Relaxed point defects in CaMgGa4Te8 (P-4)

Each is one defect in a periodic cell, named by the atoms that it adds and removes. Nearby atoms may have rearranged, and its site needn't be the most stable one. Unless it was free, the lattice is the bulk crystal's, which may come from another functional.

Ga in place of one Te atom (Ca4Ga17Mg4Te31, charge +3), loosely relaxed in r2SCAN:
56
Lattice="-13.0083 0 0 0 -13.0083 0 -6.5042 -6.5042 11.4027" pbc="T T T"
Ga -3.339 -9.804 0.046
Ca -12.797 -6.592 0.016
Ga -3.134 -3.295 0.082
Ca -6.682 -6.477 0.377
Ca -12.825 -12.621 0.702
Te -8.685 -8.645 1.436
Te -8.172 -1.688 1.41
Te -4.766 -11.359 1.637
Te -1.883 -8.158 1.615
Te -11.155 -4.626 1.647
Te -4.665 -4.653 1.732
Te -1.751 -1.76 1.716
Ga -10.05 -12.806 2.359
Ga -6.711 -9.956 2.696
Ga -12.984 -3.252 2.911
Ga -6.486 -3.185 2.934
Ga -13.369 -9.281 3.313
Te -5.252 -8.096 3.853
Te -14.355 -11.534 3.958
Te -8.131 -4.95 4.026
Te -5.039 -14.451 4.235
Te -8.254 -11.528 4.227
Te -11.415 -7.934 4.241
Te -11.363 -14.599 4.298
Te -14.455 -4.922 4.306
Mg -3.413 -9.746 5.36
Ga -6.623 -6.532 5.509
Mg -3.283 -16.22 5.694
Ga -12.87 -12.925 5.729
Ga -6.609 -13.03 5.771
Mg -9.647 -3.352 5.84
Mg -9.834 -9.712 5.877
Ga -12.999 -6.456 5.86
Te -5.088 -5.025 6.998
Te -14.569 -14.367 7.101
Te -5.073 -11.281 7.081
Te -14.674 -8.167 7.087
Te -7.919 -8.094 7.178
Te -8.073 -14.534 7.353
Te -11.515 -11.421 7.359
Te -11.332 -5.061 7.393
Ga -16.302 -12.784 8.314
Ga -16.49 -6.63 8.283
Ga -9.53 -6.596 8.63
Ga -9.795 -12.993 8.664
Te -14.754 -17.815 9.183
Te -17.76 -14.808 9.356
Te -11.039 -8.428 9.748
Te -14.885 -11.184 9.836
Te -8.205 -11.28 9.86
Te -8.177 -17.753 9.993
Te -11.326 -14.732 9.952
Te -17.946 -8.025 9.965
Ga -15.84 -16.006 10.54
Ca -12.899 -6.407 10.974
Ga -16.397 -9.634 11.315

Ga in place of one Ca atom (Ca7Ga33Mg8Te64, charge +1), relaxed in r2SCAN:
112
Lattice="0 13.0083 -11.4027 13.0083 0 -11.4027 -13.0083 0 -11.4027" pbc="T T T"
Ga 0.068 9.95 -31.211
Te 1.601 11.577 -29.845
Mg 3.316 9.745 -28.406
Mg -3.245 9.786 -28.263
Te 1.622 8.002 -26.895
Te 5.061 11.426 -26.865
Te -1.506 11.5 -26.781
Ga 3.31 12.988 -25.636
Te 1.673 4.684 -24.487
Te -4.736 11.106 -24.548
Te 8.422 11.227 -24.541
Te -1.747 8.16 -24.448
Te 1.924 11.154 -24.345
Te 4.883 8.064 -24.196
Ca -6.538 12.971 -22.99
Ga -3.334 9.598 -22.888
Ga -3.108 3.051 -22.724
Ga 3.415 9.686 -22.749
Ga -9.911 9.97 -22.728
Ca 0.043 6.474 -22.626
Ca 6.498 6.507 -22.001
Te -4.963 8.125 -21.456
Te 1.563 1.52 -21.287
Te -1.858 11.099 -21.306
Te 11.428 11.505 -21.291
Te 4.843 11.266 -21.178
Te 4.39 4.468 -21.099
Te -1.793 4.593 -21.087
Te 1.909 8.285 -21.086
Te 8.604 8.551 -21.097
Te -8.333 11.325 -21.145
Ga -6.426 3.356 -20.02
Ga -6.587 9.66 -20.022
Ga -0.029 9.713 -20.007
Ga 6.29 3.097 -19.892
Ga 6.707 9.926 -19.89
Ga -0.09 3.075 -19.799
Te -1.593 7.966 -18.774
Te 5.145 8.082 -18.753
Te 1.505 11.517 -18.844
Te 7.854 4.936 -18.749
Te -5.011 11.389 -18.745
Te -4.926 5.011 -18.614
Te -8.085 8.007 -18.616
Te 1.457 4.817 -18.538
Te 11.532 8.208 -18.539
Te -1.618 1.442 -18.442
Te 4.887 1.458 -18.409
Te 8.105 11.565 -18.401
Mg 3.228 9.777 -17.369
Ga -0.145 6.448 -17.153
Ga -12.877 6.577 -17.159
Mg -3.274 9.702 -17.217
Ga -6.579 0.147 -17.086
Ga -6.505 6.509 -17.107
Ga 6.5 6.509 -17.11
Ga -6.448 12.883 -17.092
Mg -3.323 3.277 -17
Ga -0.008 0.006 -16.923
Mg 3.231 3.239 -16.868
Te 11.558 4.903 -15.83
Te 1.444 8.121 -15.833
Te -1.441 11.407 -15.777
Te 8.183 1.477 -15.702
Te 4.81 11.546 -15.701
Te -8.007 4.93 -15.601
Te -5.002 8.087 -15.603
Te -5.071 1.597 -15.46
Te -1.625 5.016 -15.489
Te 4.928 5.15 -15.473
Te 8.074 7.862 -15.471
Te 1.497 1.517 -15.382
Ga -3.084 12.94 -14.431
Ga 9.923 6.297 -14.333
Ga 3.082 6.723 -14.342
Ga -3.319 0.033 -14.237
Ga -9.669 6.429 -14.202
Ga -3.339 6.595 -14.198
Te -8.434 1.788 -13.128
Te 4.73 1.914 -13.145
Te 8.557 4.397 -13.126
Te 1.752 4.857 -13.051
Te -1.679 8.343 -13.081
Te 4.442 8.627 -13.132
Te 11.482 1.58 -12.946
Te -1.937 1.87 -12.942
Te 1.512 11.436 -12.947
Te -4.887 4.96 -12.792
Ca 6.501 6.512 -12.283
Ca 6.534 0.046 -11.591
Ga -9.976 3.113 -11.495
Ga 3.331 3.42 -11.481
Ga -3.052 9.905 -11.493
Ca -0.002 0.01 -11.44
Ga -3.428 3.333 -11.341
Ca -0.04 6.543 -11.234
Te 4.962 4.894 -10.052
Te 1.85 1.923 -9.899
Te -4.851 1.75 -9.768
Te 8.325 1.688 -9.74
Te -1.916 4.74 -9.688
Te 1.78 8.433 -9.684
Ga 0.013 3.308 -8.603
Te -1.513 1.504 -7.44
Te 1.58 5.055 -7.372
Te 4.999 1.636 -7.343
Mg -3.232 3.244 -5.96
Ga -0.002 0.005 -5.892
Mg 3.266 3.326 -5.817
Te 1.435 1.614 -4.377
Ga 3.07 0.08 -3.023
Ga -0.005 0.005 -0.022
